Relaxed structures: P63/mmc BN(0001) on F-43m CdTe(110)

11 cells of BN(0001) on 2 of CdTe(110), with [5-4-10] along [001]; the film is strained by +3.8% and −2.7% in the plane and +0.7% along its normal. The learned potential PET-MAD placed the film on the substrate, for up to three pairs of terminations. DFT then relaxed up to 6 Å on each side of the interface, with the rest of the substrate held and the rest of the film rigid, and the same atoms of each slab alone.

The interface (66 B, 20 Cd, 66 N and 20 Te atoms), relaxed in r2SCAN+rVV10:
172
Lattice="0 6.5269 0 -9.2304 0 0 0 0 56" pbc="T T F"
Te -4.618 5.041 7.352
Te -0.002 5.041 7.352
Cd -6.927 3.733 8.158
Cd -2.311 3.733 8.158
Cd -4.616 6.459 9.772
Cd -0.001 6.459 9.772
Te -6.926 1.579 9.9
Te -2.31 1.579 9.9
Cd -6.923 3.264 12.163
Cd -2.308 3.264 12.163
Te -4.615 4.895 12.163
Te 0 4.895 12.163
Cd -4.615 0 14.47
Cd 0 0 14.47
Te -6.923 1.632 14.47
Te -2.308 1.632 14.47
Cd -6.923 3.264 16.778
Cd -2.308 3.264 16.778
Te -4.615 4.895 16.778
Te 0 4.895 16.778
Cd -4.615 0 19.085
Cd 0 0 19.085
Te -6.923 1.632 19.085
Te -2.308 1.632 19.085
Cd -6.923 3.264 21.393
Cd -2.308 3.264 21.393
Te -4.615 4.895 21.393
Te 0 4.895 21.393
Cd -4.615 0 23.701
Cd 0 0 23.701
Te -6.923 1.632 23.701
Te -2.308 1.632 23.701
Te -4.614 4.848 25.973
Te -0.002 4.851 25.976
Cd -6.924 3.2 26.078
Cd -2.307 3.194 26.085
Cd -4.619 0.453 27.745
Cd -0.001 0.457 27.749
Te -6.924 1.785 28.493
Te -2.312 1.777 28.501
N -5.49 0.318 31.974
B -1.57 0.533 31.987
N -2.972 0.91 32.009
B -8.282 1.127 32.003
N -0.454 1.504 31.996
B -5.766 1.72 32.003
N -7.168 2.098 32.036
B -3.248 2.312 31.999
N -4.651 2.691 31.989
B -0.732 2.906 31.988
N -2.133 3.285 31.997
B -7.444 3.498 31.989
N -8.846 3.877 31.967
B -4.927 4.091 31.968
N -6.329 4.471 31.962
B -2.409 4.685 31.967
N -3.811 5.065 31.953
B -9.122 5.278 31.961
N -1.294 5.658 31.955
B -6.605 5.872 31.966
N -8.007 6.251 31.966
B -4.087 6.466 31.98
N -4.061 0.018 35.268
B -5.464 0.396 35.269
N -1.544 0.611 35.27
B -2.946 0.99 35.269
N -8.258 1.204 35.271
B -0.429 1.583 35.27
N -5.74 1.797 35.271
B -7.142 2.176 35.269
N -3.223 2.391 35.27
B -4.625 2.769 35.27
N -0.705 2.985 35.269
B -2.108 3.363 35.268
N -7.418 3.578 35.269
B -8.82 3.956 35.268
N -4.901 4.171 35.267
B -6.303 4.549 35.268
N -2.384 4.765 35.267
B -3.786 5.143 35.268
N -9.097 5.357 35.267
B -1.268 5.736 35.268
N -6.579 5.951 35.267
B -7.981 6.33 35.269
N -5.478 0.294 38.544
B -1.559 0.509 38.544
N -2.961 0.887 38.544
B -8.272 1.102 38.544
N -0.444 1.481 38.544
B -5.754 1.695 38.544
N -7.157 2.074 38.544
B -3.237 2.289 38.544
N -4.639 2.667 38.544
B -0.72 2.882 38.544
N -2.122 3.261 38.544
B -7.433 3.475 38.544
N -8.835 3.854 38.544
B -4.915 4.069 38.544
N -6.317 4.447 38.544
B -2.398 4.662 38.544
N -3.8 5.041 38.544
B -9.111 5.255 38.544
N -1.283 5.634 38.544
B -6.594 5.849 38.544
N -7.996 6.228 38.544
B -4.076 6.442 38.544
B -5.477 0.301 41.803
N -1.558 0.516 41.803
B -2.96 0.894 41.803
N -8.271 1.109 41.803
B -0.443 1.488 41.803
N -5.753 1.702 41.803
B -7.156 2.081 41.803
N -3.236 2.296 41.803
B -4.638 2.675 41.803
N -0.719 2.889 41.803
B -2.121 3.268 41.803
N -7.432 3.482 41.803
B -8.834 3.861 41.803
N -4.914 4.076 41.803
B -6.316 4.455 41.803
N -2.397 4.669 41.803
B -3.799 5.048 41.803
N -9.11 5.263 41.803
B -1.282 5.641 41.803
N -6.593 5.856 41.803
B -7.995 6.235 41.803
N -4.075 6.449 41.803
N -5.49 0.257 45.177
B -1.57 0.471 45.177
N -2.972 0.85 45.177
B -8.283 1.065 45.177
N -0.455 1.444 45.177
B -5.765 1.658 45.177
N -7.168 2.037 45.177
B -3.248 2.251 45.177
N -4.651 2.63 45.177
B -0.731 2.845 45.177
N -2.133 3.224 45.177
B -7.444 3.438 45.177
N -8.846 3.817 45.177
B -4.926 4.031 45.177
N -6.329 4.41 45.177
B -2.409 4.625 45.177
N -3.812 5.004 45.177
B -9.122 5.218 45.177
N -1.294 5.597 45.177
B -6.604 5.811 45.177
N -8.007 6.19 45.177
B -4.087 6.405 45.177
B -5.461 0.32 48.523
N -1.542 0.534 48.524
B -2.944 0.913 48.523
N -8.255 1.127 48.524
B -0.427 1.507 48.523
N -5.737 1.721 48.524
B -7.139 2.1 48.523
N -3.22 2.314 48.524
B -4.622 2.693 48.523
N -0.703 2.907 48.524
B -2.105 3.287 48.523
N -7.416 3.501 48.524
B -8.818 3.88 48.523
N -4.898 4.094 48.524
B -6.3 4.474 48.523
N -2.381 4.688 48.524
B -3.783 5.067 48.523
N -9.094 5.281 48.524
B -1.266 5.66 48.523
N -6.577 5.874 48.524
B -7.979 6.254 48.523
N -4.059 6.468 48.524

The strained slab of P63/mmc BN(0001) alone (66 B and 66 N atoms), relaxed in r2SCAN+rVV10:
132
Lattice="0 6.5269 0 -9.2304 0 0 0 0 30.24" pbc="T T F"
N -5.48 0.333 6.77
B -1.56 0.547 6.769
N -2.963 0.926 6.77
B -8.273 1.14 6.771
N -0.445 1.52 6.77
B -5.756 1.734 6.77
N -7.158 2.113 6.77
B -3.238 2.327 6.77
N -4.641 2.706 6.77
B -0.721 2.92 6.77
N -2.123 3.299 6.77
B -7.434 3.514 6.77
N -8.837 3.893 6.77
B -4.917 4.107 6.77
N -6.319 4.486 6.77
B -2.399 4.7 6.77
N -3.802 5.08 6.77
B -9.112 5.294 6.771
N -1.284 5.673 6.77
B -6.595 5.887 6.77
N -7.997 6.266 6.77
B -4.077 6.48 6.77
N -4.06 0.011 10.117
B -5.462 0.39 10.117
N -1.543 0.604 10.116
B -2.945 0.983 10.116
N -8.256 1.198 10.117
B -0.427 1.576 10.117
N -5.738 1.791 10.116
B -7.141 2.17 10.116
N -3.221 2.384 10.116
B -4.623 2.763 10.116
N -0.704 2.978 10.116
B -2.106 3.356 10.117
N -7.417 3.571 10.116
B -8.819 3.95 10.117
N -4.899 4.164 10.116
B -6.301 4.543 10.117
N -2.382 4.758 10.116
B -3.784 5.136 10.117
N -9.095 5.351 10.116
B -1.267 5.73 10.117
N -6.577 5.945 10.116
B -7.98 6.323 10.117
N -5.473 0.375 13.491
B -1.553 0.59 13.491
N -2.955 0.968 13.491
B -8.266 1.183 13.491
N -0.438 1.562 13.491
B -5.749 1.776 13.491
N -7.151 2.155 13.491
B -3.231 2.37 13.491
N -4.634 2.748 13.491
B -0.714 2.963 13.491
N -2.116 3.342 13.491
B -7.427 3.556 13.491
N -8.829 3.935 13.491
B -4.91 4.15 13.491
N -6.312 4.528 13.491
B -2.392 4.743 13.491
N -3.794 5.122 13.491
B -9.105 5.336 13.491
N -1.277 5.715 13.491
B -6.588 5.93 13.491
N -7.99 6.308 13.491
B -4.071 6.523 13.491
N -4.069 0.003 16.75
B -5.472 0.382 16.75
N -1.552 0.597 16.75
B -2.954 0.975 16.75
N -8.265 1.19 16.75
B -0.437 1.569 16.75
N -5.748 1.783 16.75
B -7.15 2.162 16.75
N -3.23 2.377 16.75
B -4.633 2.756 16.75
N -0.713 2.97 16.75
B -2.115 3.349 16.75
N -7.426 3.563 16.75
B -8.828 3.942 16.75
N -4.909 4.157 16.75
B -6.311 4.535 16.75
N -2.391 4.75 16.75
B -3.793 5.129 16.75
N -9.104 5.343 16.75
B -1.276 5.722 16.75
N -6.587 5.937 16.75
B -7.989 6.316 16.75
N -5.484 0.338 20.124
B -1.564 0.552 20.124
N -2.967 0.931 20.124
B -8.277 1.145 20.124
N -0.449 1.524 20.124
B -5.76 1.739 20.124
N -7.162 2.118 20.124
B -3.242 2.332 20.124
N -4.645 2.711 20.124
B -0.725 2.925 20.124
N -2.127 3.304 20.124
B -7.438 3.519 20.124
N -8.841 3.898 20.124
B -4.92 4.112 20.124
N -6.323 4.491 20.124
B -2.403 4.706 20.124
N -3.806 5.085 20.124
B -9.116 5.299 20.124
N -1.288 5.678 20.124
B -6.599 5.892 20.124
N -8.002 6.271 20.124
B -4.081 6.486 20.124
N -4.053 0.021 23.471
B -5.456 0.401 23.47
N -1.536 0.615 23.471
B -2.938 0.994 23.47
N -8.249 1.208 23.471
B -0.421 1.588 23.47
N -5.732 1.802 23.471
B -7.134 2.181 23.47
N -3.214 2.395 23.471
B -4.616 2.774 23.47
N -0.697 2.988 23.471
B -2.099 3.368 23.47
N -7.41 3.582 23.471
B -8.812 3.961 23.47
N -4.893 4.175 23.471
B -6.295 4.554 23.47
N -2.375 4.768 23.471
B -3.777 5.148 23.47
N -9.088 5.362 23.471
B -1.26 5.741 23.47
N -6.571 5.955 23.471
B -7.973 6.335 23.47
